Relaxed structures from a DFT study of SiCl4 adsorbed on bare Ti(0001)

They can include metastable forms and reference structures, such as a clean host or a free molecule. Learned potentials proposed many of the starting structures, and made any amorphous part.

A slab (Cl4SiTi64, net moment 0.6 μB), relaxed in r2SCAN+rVV10 with the first 32 atoms held:
69
Lattice="11.7103 0 0 -5.8552 10.1414 0 0 0 28" pbc="T T F"
Ti 0 1.69 5
Ti 2.928 1.69 5
Ti 5.855 1.69 5
Ti 8.783 1.69 5
Ti -1.464 4.226 5
Ti 1.464 4.226 5
Ti 4.391 4.226 5
Ti 7.319 4.226 5
Ti -2.928 6.761 5
Ti 0 6.761 5
Ti 2.928 6.761 5
Ti 5.855 6.761 5
Ti -4.391 9.296 5
Ti -1.464 9.296 5
Ti 1.464 9.296 5
Ti 4.391 9.296 5
Ti 1.464 0.845 7.313
Ti 4.391 0.845 7.313
Ti 7.319 0.845 7.313
Ti 10.246 0.845 7.313
Ti 0 3.381 7.313
Ti 2.928 3.381 7.313
Ti 5.855 3.381 7.313
Ti 8.783 3.381 7.313
Ti -1.464 5.916 7.313
Ti 1.464 5.916 7.313
Ti 4.391 5.916 7.313
Ti 7.319 5.916 7.313
Ti -2.928 8.451 7.313
Ti 0 8.451 7.313
Ti 2.928 8.451 7.313
Ti 5.855 8.451 7.313
Ti -0.002 1.69 9.817
Ti 2.909 1.668 9.769
Ti 5.859 1.715 9.762
Ti 8.807 1.663 9.769
Ti -1.429 4.219 9.769
Ti 1.437 4.213 9.77
Ti 4.398 4.226 9.767
Ti 7.313 4.229 9.765
Ti -2.946 6.745 9.762
Ti 2.952 6.747 9.761
Ti 0.001 6.791 9.767
Ti 5.858 6.754 9.766
Ti -4.381 9.323 9.768
Ti -1.436 9.28 9.768
Ti 1.438 9.28 9.767
Ti 4.388 9.326 9.77
Ti 4.396 0.843 11.942
Ti 7.313 0.842 11.943
Ti 2.932 3.383 11.931
Ti 8.778 3.383 11.925
Ti -1.464 5.922 11.944
Ti 1.463 5.922 11.941
Ti -2.923 8.447 11.942
Ti 2.922 8.448 11.941
Ti 5.855 8.445 11.93
Ti 1.464 0.845 12.032
Ti 10.244 0.845 12.041
Ti -0.002 3.382 12.039
Ti 5.855 3.386 11.98
Ti 4.395 5.913 11.98
Ti 7.314 5.913 11.98
Ti -0.001 8.451 12.01
Cl 1.657 0.728 15.032
Cl 10.043 0.728 15.009
Cl -0.004 3.608 15.02
Si -0.009 1.688 15.707
Cl -0.025 1.689 17.727

A slab (Cl4SiTi64, net moment 7 μB), relaxed in r2SCAN+rVV10 with the first 32 atoms held:
69
Lattice="11.7103 0 0 -5.8552 10.1414 0 0 0 28" pbc="T T F"
Ti 0 1.69 5
Ti 2.928 1.69 5
Ti 5.855 1.69 5
Ti 8.783 1.69 5
Ti -1.464 4.226 5
Ti 1.464 4.226 5
Ti 4.391 4.226 5
Ti 7.319 4.226 5
Ti -2.928 6.761 5
Ti 0 6.761 5
Ti 2.928 6.761 5
Ti 5.855 6.761 5
Ti -4.391 9.296 5
Ti -1.464 9.296 5
Ti 1.464 9.296 5
Ti 4.391 9.296 5
Ti 1.464 0.845 7.313
Ti 4.391 0.845 7.313
Ti 7.319 0.845 7.313
Ti 10.246 0.845 7.313
Ti 0 3.381 7.313
Ti 2.928 3.381 7.313
Ti 5.855 3.381 7.313
Ti 8.783 3.381 7.313
Ti -1.464 5.916 7.313
Ti 1.464 5.916 7.313
Ti 4.391 5.916 7.313
Ti 7.319 5.916 7.313
Ti -2.928 8.451 7.313
Ti 0 8.451 7.313
Ti 2.928 8.451 7.313
Ti 5.855 8.451 7.313
Ti 5.896 1.635 9.745
Ti 0.045 1.679 9.689
Ti 1.443 4.224 9.707
Ti 4.37 4.269 9.741
Ti 7.378 4.253 9.707
Ti -4.372 9.324 9.687
Ti -1.467 9.26 9.705
Ti 4.396 9.286 9.735
Ti 2.987 1.714 9.786
Ti 8.745 1.709 9.816
Ti -1.485 4.148 9.823
Ti 2.958 6.715 9.763
Ti 5.867 6.709 9.817
Ti -2.997 6.758 9.82
Ti 0.019 6.761 9.751
Ti 1.446 9.334 9.765
Ti 5.825 3.357 11.83
Ti 1.456 0.829 11.911
Ti 4.409 0.752 11.94
Ti 10.33 0.896 11.914
Ti 0.054 3.33 11.894
Ti 2.868 3.423 11.943
Ti 1.465 5.887 11.93
Ti 2.866 8.409 11.853
Ti -2.939 8.502 11.888
Ti -0.017 8.451 11.931
Ti 5.948 8.49 11.917
Ti -1.444 5.92 11.967
Ti 7.327 0.834 12.112
Ti 4.394 5.911 12.103
Ti 8.642 3.322 12.162
Ti 7.205 5.816 12.17
Cl 4.188 2.401 13.725
Cl 8.992 1.338 13.893
Cl -2.69 5.191 13.925
Cl 5.641 7.114 13.891
Si 6.64 3.836 14.1

A slab (Cl4SiTi64, net moment 9.6 μB), relaxed in rev-vdW-DF2 with the first 32 atoms held:
69
Lattice="11.6682 0 0 -5.8341 10.1049 0 0 0 27.8992" pbc="T T F"
Ti 0 1.684 4.982
Ti 2.917 1.684 4.982
Ti 5.834 1.684 4.982
Ti 8.751 1.684 4.982
Ti -1.459 4.211 4.982
Ti 1.459 4.211 4.982
Ti 4.375 4.211 4.982
Ti 7.293 4.211 4.982
Ti -2.917 6.737 4.982
Ti 0 6.737 4.982
Ti 2.917 6.737 4.982
Ti 5.834 6.737 4.982
Ti -4.375 9.262 4.982
Ti -1.459 9.262 4.982
Ti 1.459 9.262 4.982
Ti 4.375 9.262 4.982
Ti 1.459 0.842 7.287
Ti 4.375 0.842 7.287
Ti 7.293 0.842 7.287
Ti 10.209 0.842 7.287
Ti 0 3.369 7.287
Ti 2.918 3.369 7.287
Ti 5.834 3.369 7.287
Ti 8.751 3.369 7.287
Ti -1.459 5.895 7.287
Ti 1.459 5.895 7.287
Ti 4.375 5.895 7.287
Ti 7.293 5.895 7.287
Ti -2.917 8.421 7.287
Ti 0 8.421 7.287
Ti 2.918 8.421 7.287
Ti 5.834 8.421 7.287
Ti -0.006 1.688 9.578
Ti 5.822 1.671 9.614
Ti -2.908 6.753 9.614
Ti 2.889 6.75 9.611
Ti 2.909 1.704 9.694
Ti 8.746 1.705 9.692
Ti -1.482 4.206 9.693
Ti 1.467 4.205 9.693
Ti 4.364 4.212 9.659
Ti 7.292 4.205 9.654
Ti -0.008 6.677 9.707
Ti 5.823 6.748 9.659
Ti -4.396 9.257 9.694
Ti -1.519 9.3 9.705
Ti 1.506 9.299 9.706
Ti 4.386 9.258 9.692
Ti 5.835 3.349 11.807
Ti 4.356 5.905 11.808
Ti 7.311 5.902 11.801
Ti -0.001 8.422 11.775
Ti 1.434 0.854 11.875
Ti 4.45 0.897 11.873
Ti 7.218 0.902 11.868
Ti 10.236 0.852 11.873
Ti 0.003 3.339 11.874
Ti 2.962 3.391 11.879
Ti 8.71 3.392 11.88
Ti -1.547 5.929 11.872
Ti 1.548 5.927 11.869
Ti -2.924 8.328 11.871
Ti 2.934 8.326 11.867
Ti 5.837 8.37 11.88
Cl 0 5.178 13.633
Cl -2.814 10.043 13.635
Cl 2.804 10.042 13.63
Si -0.001 1.683 13.751
Cl 0.007 1.668 15.831

A slab (Cl4SiTi64, net moment 3 μB), relaxed in vdW-DF2 with the first 32 atoms held:
69
Lattice="11.8977 0 0 -5.9488 10.3037 0 0 0 28.448" pbc="T T F"
Ti 0 1.717 5.08
Ti 2.975 1.717 5.08
Ti 5.949 1.717 5.08
Ti 8.924 1.717 5.08
Ti -1.487 4.294 5.08
Ti 1.487 4.294 5.08
Ti 4.461 4.294 5.08
Ti 7.436 4.294 5.08
Ti -2.975 6.869 5.08
Ti 0 6.869 5.08
Ti 2.975 6.869 5.08
Ti 5.949 6.869 5.08
Ti -4.461 9.445 5.08
Ti -1.487 9.445 5.08
Ti 1.487 9.445 5.08
Ti 4.461 9.445 5.08
Ti 1.487 0.859 7.43
Ti 4.461 0.859 7.43
Ti 7.436 0.859 7.43
Ti 10.41 0.859 7.43
Ti 0 3.435 7.43
Ti 2.975 3.435 7.43
Ti 5.949 3.435 7.43
Ti 8.924 3.435 7.43
Ti -1.487 6.011 7.43
Ti 1.487 6.011 7.43
Ti 4.461 6.011 7.43
Ti 7.436 6.011 7.43
Ti -2.975 8.586 7.43
Ti 0 8.586 7.43
Ti 2.975 8.586 7.43
Ti 5.949 8.586 7.43
Ti -0.006 1.721 9.779
Ti 5.937 1.706 9.803
Ti 4.453 4.302 9.836
Ti 7.436 4.295 9.832
Ti -2.97 6.887 9.803
Ti 2.955 6.882 9.8
Ti 5.938 6.875 9.835
Ti 2.966 1.729 9.889
Ti 8.919 1.731 9.886
Ti -1.501 4.292 9.885
Ti 1.487 4.289 9.885
Ti -0.005 6.809 9.9
Ti -4.474 9.449 9.889
Ti 4.466 9.45 9.886
Ti -1.547 9.48 9.899
Ti 1.537 9.481 9.9
Ti 5.949 3.418 12.027
Ti 4.446 6.021 12.037
Ti 7.45 6.02 12.028
Ti 0 8.588 12
Ti 1.455 0.879 12.13
Ti 4.546 0.922 12.112
Ti 7.349 0.926 12.109
Ti 10.439 0.875 12.126
Ti 0.001 3.405 12.123
Ti 3.031 3.466 12.088
Ti 8.871 3.466 12.09
Ti 1.591 6.049 12.106
Ti -1.589 6.053 12.108
Ti -2.987 8.483 12.113
Ti 2.994 8.479 12.107
Ti 5.951 8.523 12.088
Cl 0 5.345 13.933
Cl -2.824 10.219 13.94
Cl 2.811 10.211 13.934
Si -0.008 1.727 14.028
Cl -0.007 1.738 16.14

A slab (Cl4SiTi64, net moment 8.6 μB), relaxed in rev-vdW-DF2 with the first 32 atoms held:
69
Lattice="11.6682 0 0 -5.8341 10.1049 0 0 0 27.8992" pbc="T T F"
Ti 0 1.684 4.982
Ti 2.917 1.684 4.982
Ti 5.834 1.684 4.982
Ti 8.751 1.684 4.982
Ti -1.459 4.211 4.982
Ti 1.459 4.211 4.982
Ti 4.375 4.211 4.982
Ti 7.293 4.211 4.982
Ti -2.917 6.737 4.982
Ti 0 6.737 4.982
Ti 2.917 6.737 4.982
Ti 5.834 6.737 4.982
Ti -4.375 9.262 4.982
Ti -1.459 9.262 4.982
Ti 1.459 9.262 4.982
Ti 4.375 9.262 4.982
Ti 1.459 0.842 7.287
Ti 4.375 0.842 7.287
Ti 7.293 0.842 7.287
Ti 10.209 0.842 7.287
Ti 0 3.369 7.287
Ti 2.918 3.369 7.287
Ti 5.834 3.369 7.287
Ti 8.751 3.369 7.287
Ti -1.459 5.895 7.287
Ti 1.459 5.895 7.287
Ti 4.375 5.895 7.287
Ti 7.293 5.895 7.287
Ti -2.917 8.421 7.287
Ti 0 8.421 7.287
Ti 2.918 8.421 7.287
Ti 5.834 8.421 7.287
Ti -0.024 1.671 9.52
Ti -1.543 4.246 9.617
Ti -0.017 6.671 9.618
Ti -1.535 9.28 9.613
Ti 1.499 9.282 9.636
Ti 8.746 1.747 9.718
Ti 2.918 1.782 9.69
Ti 1.563 4.237 9.665
Ti 4.405 4.151 9.742
Ti 7.245 4.184 9.676
Ti 2.879 6.734 9.718
Ti -2.916 6.752 9.707
Ti 5.846 6.783 9.655
Ti -4.395 9.204 9.714
Ti 4.412 9.224 9.658
Ti 5.859 1.674 9.768
Ti -0.01 3.36 11.671
Ti -0.019 8.423 11.726
Ti 10.281 0.832 11.792
Ti 1.412 0.888 11.754
Ti -1.434 5.903 11.843
Ti 4.44 5.909 11.833
Ti 2.922 8.453 11.838
Ti 4.343 0.749 11.859
Ti 7.355 0.722 11.902
Ti 8.802 3.442 11.917
Ti 7.269 5.84 11.851
Ti 1.329 5.934 11.881
Ti -2.835 8.456 11.902
Ti 2.848 3.396 12.028
Ti 5.868 3.382 12.017
Ti 5.785 8.424 11.958
Si 0.041 1.83 13.647
Cl 4.288 2.34 13.722
Cl 7.516 2.392 13.705
Cl 2.881 5.391 13.676
Cl -4.294 7.553 13.675

A slab (Cl4SiTi64, net moment 2.9 μB), relaxed in vdW-DF2 with the first 32 atoms held:
69
Lattice="11.8977 0 0 -5.9488 10.3037 0 0 0 28.448" pbc="T T F"
Ti 0 1.717 5.08
Ti 2.975 1.717 5.08
Ti 5.949 1.717 5.08
Ti 8.924 1.717 5.08
Ti -1.487 4.294 5.08
Ti 1.487 4.294 5.08
Ti 4.461 4.294 5.08
Ti 7.436 4.294 5.08
Ti -2.975 6.869 5.08
Ti 0 6.869 5.08
Ti 2.975 6.869 5.08
Ti 5.949 6.869 5.08
Ti -4.461 9.445 5.08
Ti -1.487 9.445 5.08
Ti 1.487 9.445 5.08
Ti 4.461 9.445 5.08
Ti 1.487 0.859 7.43
Ti 4.461 0.859 7.43
Ti 7.436 0.859 7.43
Ti 10.41 0.859 7.43
Ti 0 3.435 7.43
Ti 2.975 3.435 7.43
Ti 5.949 3.435 7.43
Ti 8.924 3.435 7.43
Ti -1.487 6.011 7.43
Ti 1.487 6.011 7.43
Ti 4.461 6.011 7.43
Ti 7.436 6.011 7.43
Ti -2.975 8.586 7.43
Ti 0 8.586 7.43
Ti 2.975 8.586 7.43
Ti 5.949 8.586 7.43
Ti -0.022 1.718 9.713
Ti -1.552 4.305 9.804
Ti 0.004 6.819 9.803
Ti -1.555 9.444 9.799
Ti 4.515 9.416 9.831
Ti 1.511 9.479 9.818
Ti 2.989 1.805 9.876
Ti 8.907 1.766 9.922
Ti 1.564 4.309 9.864
Ti 4.48 4.253 9.935
Ti 7.4 4.274 9.859
Ti 2.944 6.85 9.916
Ti -2.984 6.879 9.899
Ti 5.952 6.911 9.852
Ti -4.476 9.378 9.914
Ti 5.971 1.715 9.974
Ti 10.494 0.844 12.026
Ti 1.438 0.906 11.983
Ti -0.017 3.413 11.953
Ti -1.446 6.011 12.041
Ti -0.012 8.586 11.963
Ti 2.981 8.643 12.03
Ti 4.43 0.736 12.09
Ti 8.967 3.522 12.142
Ti 1.355 6.043 12.124
Ti 4.53 6.031 12.089
Ti 7.409 5.954 12.088
Ti -2.878 8.619 12.143
Ti 7.492 0.728 12.153
Ti 2.912 3.447 12.239
Ti 5.986 3.471 12.236
Ti 5.885 8.591 12.185
Si 0.047 1.803 13.931
Cl 4.37 2.361 14.002
Cl 7.688 2.442 14.004
Cl 2.926 5.493 13.985
Cl -4.388 7.719 13.973
